Relaxed structures from a DFT study of these cases:
- an O vacancy with added 2 F near the interface of amorphous Al2O3 on amorphous InGaZnO4
- an O vacancy near the interface of amorphous Al2O3 on amorphous InGaZnO4

They can include metastable forms and reference structures, such as a clean host or a free molecule. Learned potentials proposed many of the starting structures, and made any amorphous part.

A periodic cell (Al52F2Ga20In20O157Zn20), relaxed in HSE06:
271
Lattice="11 0 0 0 11 0 0 0 25.6374" pbc="T T T"
O 7.558 9.516 0.248
O 0.237 9.935 0.208
Ga 8.286 3.851 0.356
In 2.576 4.017 0.482
Zn 6.898 0.286 0.654
Zn 3.467 0.633 0.696
O 5.702 7.236 0.662
In 3.572 7.59 0.988
Ga 5.663 5.362 1.09
O 8.948 5.41 1.144
O 1.389 7.746 1.073
In 9.387 9.113 1.051
O 5.798 3.289 1.192
In 10.932 6.18 1.159
O 3.81 5.474 1.269
O 9.088 2.754 1.629
Zn 0.001 2.93 1.611
O 3.317 9.864 1.561
O 0.364 0.992 1.709
O 3.011 2.286 1.658
Zn 1.439 9.667 1.793
O 0.905 4.528 2.189
O 5.824 0.333 2.36
O 9.663 7.599 2.537
O 8.799 10.608 2.49
Ga 5.812 2.159 2.573
O 6.353 5.611 2.881
Zn 8.437 5.875 2.994
O 4.273 7.763 3.033
Ga 10.366 0.327 3.081
In 4.265 9.923 3.44
Ga 2.845 2.074 3.455
Zn 8.859 2.9 3.531
O 0.422 9.769 3.488
O 1.057 6.761 3.711
O 7.159 2.112 3.834
O 4.601 2.707 3.892
Zn 4.985 4.713 3.999
Ga 1.343 4.918 3.975
Ga 10.751 8.032 3.962
O 2.91 0.394 4.132
In 7.365 10.946 4.123
Zn 2.881 7.163 4.229
O 9.32 4.582 4.289
In 5.992 7.372 4.256
O 1.635 3.055 4.375
O 6.009 9.424 4.414
O 10.119 1.485 4.486
O 3.204 5.227 4.576
O 7.884 6.929 4.974
Zn 1.619 10.223 5.036
O 2.968 8.864 5.124
Ga 5.721 2.441 5.503
O 6.166 4.251 5.542
O 8.733 10.096 5.487
Zn 0.128 2.996 5.677
O 10.615 8.16 5.757
O 0.858 4.952 5.905
O 6.587 0.914 5.951
In 8.239 5.04 5.958
O 5.068 6.883 6.109
In 2.789 4.084 6.39
In 9.769 0.556 6.469
In 8.624 8.257 6.543
O 4.154 2.369 6.59
Zn 0.268 6.584 6.723
O 0.815 10.763 6.734
In 3.88 8.339 6.918
O 9.754 2.609 7.044
Zn 2.761 0.978 7.11
O 1.508 2.561 7.181
O 4.162 10.436 7.296
Zn 5.642 5.429 7.358
O 9.369 6.352 7.358
O 1.729 7.731 7.616
In 6.379 10.858 7.685
O 7.444 4.439 7.783
O 7.071 8.856 7.825
Ga 0.823 9.34 7.932
O 4.008 4.535 8.017
O 8.459 0.434 8.146
In 8.104 2.564 8.499
Ga 4.436 2.744 8.548
O 6.101 1.909 8.67
O 10.159 9.1 8.718
In 0.263 3.039 8.807
Zn 8.55 5.538 9.003
O 4.212 8.362 9.012
O 3.338 1.209 9.115
O 5.952 6.146 9.245
Ga 3.896 10.259 9.187
O 1.993 9.807 9.354
O 10.954 1.151 9.631
O 9.447 3.806 9.617
Zn 2.283 7.625 9.567
In 6.309 8.17 9.655
O 5.691 10.429 9.808
O 1.7 3.937 9.978
In 9.385 10.901 9.981
Zn 1.669 0.539 10.149
O 8.363 7.055 10.243
Ga 10.01 7.926 10.208
Ga 4.729 5.309 10.314
O 4.547 3.451 10.364
O 0.526 6.961 10.419
Zn 6.139 1.284 10.596
O 8.101 1.473 10.597
O 3.256 6.441 10.736
Ga 2.881 3.039 11.148
O 9.765 9.385 11.377
In 1.252 5.37 11.596
O 2.208 1.443 11.716
In 9.251 2.824 11.656
O 5.922 8.485 11.905
O 3.414 9.347 11.874
O 5.481 5.918 11.991
Zn 7.578 6.228 11.968
Ga 4.261 7.525 11.962
O 0.002 3.687 12.16
O 5.272 1.269 12.303
O 8.143 4.45 12.373
Zn 5.008 10.359 12.424
O 2.848 4.262 12.49
O 10.175 1.147 12.845
Ga 1.009 1.299 13.091
O 8.317 7.71 13.204
Ga 9.812 8.894 13.179
Ga 2.298 9.057 13.333
Zn 4.337 4.96 13.378
O 3.296 7.27 13.484
O 0.57 8.227 13.458
O 0.614 5.576 13.674
Ga 6.705 8.403 13.73
Ga 5.918 2.079 13.793
O 7.765 2.176 13.877
Al 0.078 3.948 13.907
O 1.597 10.753 13.882
O 6.295 10.167 14.023
O 5.877 3.915 14.127
Al 7.871 4.009 14.051
O 1.122 2.609 14.355
Al 0.658 6.937 14.709
O 9.517 9.861 14.69
In 9.318 0.991 14.793
O 9.557 3.803 14.812
O 7.54 5.495 15.005
O 5.712 7.562 15.107
O 3.157 9.18 15.073
Al 3.705 7.437 15.297
O 5.301 1.367 15.432
O 4.149 5.607 15.352
Al 2.01 10.417 15.597
Al 6.226 10.853 15.64
Al 5.853 5.286 15.663
O 2.023 6.696 15.75
O 10.214 7.169 15.674
O 3.101 3.317 15.976
Al 1.421 2.453 16.141
Al 8.627 6.426 16.088
O 7.843 0.257 16.209
Al 2.531 4.992 16.156
Al 9.855 8.891 16.21
O 0.599 9.564 16.267
O 2.307 0.936 16.361
O 10.57 1.823 16.363
O 0.756 4.195 16.433
O 8.131 8.15 16.358
Al 4.551 2.566 16.562
Al 9.877 3.511 16.657
O 5.741 3.87 16.829
Al 6.404 8.019 16.808
O 5.567 9.691 16.75
O 8.116 2.754 17.176
O 8.96 5.047 17.175
O 6.647 6.165 17.241
O 3.998 7.635 17.244
Al 7.298 4.253 17.59
Al 7.963 1.114 17.73
Al 4.255 9.27 17.829
O 2.766 10.11 17.765
O 2.631 5.179 17.922
Al 1.084 9.443 17.965
O 4.287 1.759 18.139
O 1.532 2.419 18.157
O 10.238 8.937 18.201
Al 2.628 0.934 18.274
Al 2.829 6.847 18.351
O 10.303 3.431 18.517
Al 1.142 4.265 18.484
O 1.412 7.848 18.581
O 6.462 8.237 18.607
O 6.592 0.489 18.666
O 9.358 0.832 18.714
Al 10.896 1.772 18.771
O 0.099 5.667 18.842
O 0.658 10.964 18.854
Al 7.175 6.635 19.055
Al 10.654 7.334 19.125
Al 9.44 4.97 19.172
O 8.91 6.764 19.157
O 7.452 4.676 19.298
Al 9.839 10.286 19.376
Al 5.356 1.485 19.529
F 8.246 9.632 19.46
O 4.602 9.393 19.577
Al 6.469 9.864 19.613
O 3.588 6.761 19.944
O 2.874 0.653 20.102
O 1.841 4.26 20.31
O 6.049 6.347 20.406
O 0.417 1.833 20.505
O 6.102 2.774 20.51
Al 5.039 7.804 20.604
Al 1.129 0.111 20.707
Al 6.17 4.594 20.839
O 5.44 0.353 20.887
O 9.691 4.683 20.928
O 10.883 7.401 20.896
O 2.025 9.511 20.939
Al 2.956 5.494 20.992
O 10.45 10.262 21.004
Al 3.744 10.272 21.06
F 7.977 0.272 21.169
O 6.58 8.909 21.17
Al 1.277 3.009 21.432
O 4.354 4.548 21.608
Al 10.984 5.733 21.73
Al 1.292 8.126 21.711
Al 6.666 1.593 21.906
O 4.095 8.52 21.921
O 1.789 6.383 22.02
Al 7.582 9.866 22.203
O 8.25 2.454 22.403
Al 8.83 4.252 22.434
O 7.155 4.892 22.355
O 0.982 0.369 22.53
O 2.627 2.486 22.523
O 0.423 4.024 22.606
Al 10.543 10.283 22.816
O 3.797 10.958 22.839
Al 4.119 3.359 22.908
O 9.762 5.991 23.049
O 8.999 9.195 23
O 5.596 2.426 23.145
O 6.822 0.126 23.198
O 0.554 8.773 23.249
Al 2.405 0.883 23.306
O 4.982 6.489 23.616
Al 4.153 7.993 23.567
Al 6.54 5.819 23.732
Al 9.268 7.535 23.718
Al 5.217 10.872 23.859
Al 8.743 1.866 23.981
O 9.982 0.611 24.189
O 7.56 7.232 24.165
O 9.329 3.655 24.289
Al 0.117 3.991 24.317
O 5.308 9.167 24.341
O 2.773 8.109 24.65
O 4.039 3.526 24.674
O 2.096 0.58 24.97
Al 5.693 2.704 25.03
Al 0.987 8.407 24.979
O 6.68 4.684 25.136
O 7.487 2.031 25.237
O 0.997 5.196 25.213
O 10.208 7.682 25.236
Al 6.552 8.267 25.207
O 5.139 0.895 25.308
O 0.574 2.623 25.324
Al 0.399 0.78 25.486
